Relaxed structures from a DFT study of an interstitial O2 molecule in amorphous In-Zn oxide (In:Zn = 1:2)

They can include metastable forms and reference structures, such as a clean host or a free molecule. Learned potentials proposed many of the starting structures, and made any amorphous part.

A periodic cell (In24O84Zn48), relaxed in r2SCAN:
156
Lattice="12.459 0 0 0 12.459 0 0 0 12.459" pbc="T T T"
Zn 1.678 4.034 0.089
Zn 3.446 6.791 0.062
In 5.345 3.604 0.189
In 12.256 6.826 0.19
O 8.084 12.133 0.156
Zn 12.017 1.92 0.345
Zn 1.636 10.835 0.257
Zn 8.318 2.196 0.365
O 10.214 3.066 0.589
Zn 2.917 1.626 0.666
Zn 4.79 9.462 0.704
O 8.219 6.894 0.805
Zn 8.187 9.031 0.827
O 7.324 3.864 0.96
In 9.221 4.975 0.995
Zn 11.516 9.489 1.054
In 9.972 12.227 1.102
O 5.235 11.302 1.165
O 12.446 11.137 1.254
O 1.337 2.568 1.358
O 11.199 5.594 1.421
O 2.911 9.854 1.405
Zn 6.686 0.186 1.468
In 6.135 6.763 1.478
O 9.647 10.108 1.505
O 6.409 8.82 1.727
O 0.263 8.082 1.878
O 11.471 1.01 2.002
O 3.884 7.044 1.954
O 8.703 1.348 2.158
Zn 2.201 8.287 2.322
O 3.577 1.063 2.445
O 4.919 3.796 2.377
In 3.707 11.45 2.661
In 10.341 2.679 2.752
Zn 6.906 4.115 2.921
Zn 3.656 5.262 2.857
Zn 12.159 5.296 3.028
O 9.043 4.493 3.105
O 1.709 5.066 3.108
In 0.123 12.003 3.13
O 6.833 6.098 3.316
O 6.41 0.497 3.425
In 1.449 2.895 3.375
Zn 9.249 10.08 3.386
Zn 6.299 9.275 3.576
Zn 11.646 8.22 3.669
In 4.91 2.09 3.811
O 11.926 3.514 3.824
Zn 8.726 6.482 3.784
O 10.026 11.846 3.769
O 9.611 8.197 4.04
O 2.053 11.425 3.992
O 12.069 10.072 4.146
O 4.726 10.393 4.147
In 8.406 0.664 4.23
O 2.134 8.262 4.296
O 0.66 1.144 4.459
O 12.135 6.559 4.537
O 7.651 10.273 4.548
O 3.01 2.727 4.743
O 3.918 5.698 4.746
Zn 1.766 6.337 4.708
O 6.654 3.377 4.84
O 9.686 2.238 4.882
Zn 3.877 8.672 4.875
Zn 5.76 6.177 4.959
Zn 8.624 3.856 5.069
O 5.718 8.124 5.059
Zn 1.33 9.908 5.098
Zn 2.493 0.575 5.176
Zn 10.992 11.182 5.34
In 5.997 11.666 5.353
O 4.637 0.82 5.536
O 8.967 5.707 5.617
Zn 8.732 9.042 5.738
In 11.699 2.051 5.772
Zn 3.43 4.234 5.904
O 7.706 0.223 6.17
In 10.997 6.002 6.205
O 1.924 5.515 6.537
O 11.416 0.081 6.638
O 10.125 10.035 6.642
O 11.435 3.997 6.665
Zn 6.163 3.916 6.771
O 6.125 5.886 6.857
O 3.589 8.521 6.959
O 1.003 10.223 6.987
O 2.65 12.334 7.038
In 5.744 8.574 7.113
O 5.384 10.696 7.168
O 0.798 2.16 7.321
Zn 0.894 4.093 7.3
O 7.843 8.274 7.259
O 4.386 3.426 7.426
O 11.823 7.418 7.456
Zn 11.814 9.323 7.535
Zn 3.058 10.441 7.458
Zn 0.719 12.298 7.525
In 4.133 1.311 7.555
Zn 7.692 1.544 7.609
In 8.03 6.189 7.586
O 7.875 3.563 7.886
In 2.793 6.841 7.891
Zn 10.04 3.557 8.049
In 9.762 11.638 7.971
O 9.854 5.512 8.23
O 9.374 1.114 8.45
O 6.026 1.045 8.601
Zn 6.291 11.559 8.649
Zn 11.107 6.723 9.109
O 1.679 4.248 9.176
O 5.859 8.571 9.202
Zn 7.996 9.008 9.163
O 11.215 10.575 9.162
O 8.087 10.954 9.157
O 3.185 1.701 9.409
O 3.944 5.865 9.375
O 1.585 7.558 9.384
O 0.739 0.265 9.499
In 0.642 2.356 9.491
O 3.051 10.563 9.465
O 10.989 2.936 9.582
O 9.714 8.07 9.561
In 3.775 3.732 9.662
O 7.371 6.2 9.758
Zn 1.667 9.312 9.954
In 7.78 4.125 10.055
Zn 2.601 12.418 10.075
Zn 1.318 5.826 10.238
Zn 4.668 9.762 10.213
Zn 9.879 1.426 10.3
O 5.769 3.572 10.443
In 5.475 6.845 10.37
Zn 6.281 1.575 10.489
Zn 10.982 9.257 10.509
O 5.695 11.38 10.604
Zn 12.041 11.701 10.638
O 11.876 5.959 10.707
O 8.161 2.208 10.872
Zn 11.078 4.15 11.127
In 8.875 7.14 11.221
Zn 7.6 11.006 11.164
O 9.287 5.046 11.297
O 0.532 10.053 11.263
O 7.781 9.032 11.379
O 0.321 3.1 11.466
O 4.355 8.351 11.603
O 10.897 0.425 11.655
O 3.388 3.295 11.936
Zn 4.699 12.278 12.025
O 10.782 8.265 12.125
O 2.737 12.398 12.061
O 1.743 5.98 12.217
O 5.264 5.821 12.276
O 5.761 1.452 12.434
